Relaxed crystal structures

Be5Te4S (I-4m2), relaxed in r2SCAN+rVV10:
{"group": "I-4m2", "cell": {"a": 3.889, "c": 27.303}, "sites": [["Be", "2a", 0, 0, 0], ["Be", "4e", 0, 0, 0.2103], ["Be", "4e", 0, 0, 0.3949], ["Te", "4f", 0, 0.5, 0.0526], ["Te", "4f", 0, 0.5, 0.6575], ["S", "2c", 0, 0.5, 0.25]]}

Be5PoTe4 (I-4m2), relaxed in r2SCAN+rVV10:
{"group": "I-4m2", "cell": {"a": 4.015, "c": 28.39}, "sites": [["Be", "2a", 0, 0, 0], ["Be", "4e", 0, 0, 0.1971], ["Be", "4e", 0, 0, 0.4013], ["Te", "4f", 0, 0.5, 0.0493], ["Te", "4f", 0, 0.5, 0.6481], ["Po", "2c", 0, 0.5, 0.25]]}

Be5PoTe4 (I-4), relaxed in r2SCAN+rVV10:
{"group": "I-4", "cell": {"a": 8.974, "c": 5.68}, "sites": [["Po", "2a", 0, 0, 0], ["Te", "8g", 0.4002, 0.1986, 0.0002], ["Be", "8g", 0.2046, 0.1025, 0.2575], ["Be", "2c", 0, 0.5, 0.25]]}

Be5PoTe4 (R3m), relaxed in r2SCAN+rVV10:
{"group": "R3m", "cell": {"a": 4.016, "c": 49.176}, "sites": [["Po", "3a", 0, 0, 0], ["Te", "3a", 0, 0, 0.1996], ["Te", "3a", 0, 0, 0.401], ["Te", "3a", 0, 0, 0.599], ["Te", "3a", 0, 0, 0.8003], ["Be", "3a", 0, 0, 0.0515], ["Be", "3a", 0, 0, 0.2493], ["Be", "3a", 0, 0, 0.4507], ["Be", "3a", 0, 0, 0.6484], ["Be", "3a", 0, 0, 0.85]]}

Be5Te4Se (R3m), relaxed in r2SCAN+rVV10:
{"group": "R3m", "cell": {"a": 3.924, "c": 47.979}, "sites": [["Se", "3a", 0, 0, 0], ["Te", "3a", 0, 0, 0.2006], ["Te", "3a", 0, 0, 0.3975], ["Te", "3a", 0, 0, 0.6022], ["Te", "3a", 0, 0, 0.7991], ["Be", "3a", 0, 0, 0.0465], ["Be", "3a", 0, 0, 0.2514], ["Be", "3a", 0, 0, 0.4483], ["Be", "3a", 0, 0, 0.6531], ["Be", "3a", 0, 0, 0.8498]]}

Be5Te4Se (I-4m2), relaxed in r2SCAN+rVV10:
{"group": "I-4m2", "cell": {"a": 3.924, "c": 27.645}, "sites": [["Be", "2a", 0, 0, 0], ["Be", "4e", 0, 0, 0.2063], ["Be", "4e", 0, 0, 0.3968], ["Te", "4f", 0, 0.5, 0.0516], ["Te", "4f", 0, 0.5, 0.6546], ["Se", "2c", 0, 0.5, 0.25]]}

Be5Te4Se (Imm2), relaxed in r2SCAN+rVV10:
{"group": "Imm2", "cell": {"a": 3.921, "b": 19.614, "c": 5.532}, "sites": [["Se", "2a", 0, 0, 0.98], ["Te", "4d", 0, 0.1973, -0.0219], ["Te", "4d", 0, 0.4032, -0.0203], ["Be", "4d", 0, 0.0925, 0.2197], ["Be", "4d", 0, 0.3, 0.223], ["Be", "2b", 0, 0.5, 0.2568]]}

Be5Te4Se (I-4), relaxed in r2SCAN+rVV10:
{"group": "I-4", "cell": {"a": 8.759, "c": 5.539}, "sites": [["Se", "2a", 0, 0, 0], ["Te", "8g", 0.3992, 0.2034, 0], ["Be", "8g", 0.1894, 0.0944, 0.2332], ["Be", "2c", 0, 0.5, 0.25]]}
